Relaxed crystal structures

Th3Ge2 (P4/mbm), relaxed in r2SCAN:
{"group": "P4/mbm", "cell": {"a": 7.999, "c": 4.161}, "sites": [["Th", "2a", 0, 0, 0], ["Th", "4h", 0.177, 0.677, 0.5], ["Ge", "4g", 0.379, 0.879, 0]]}
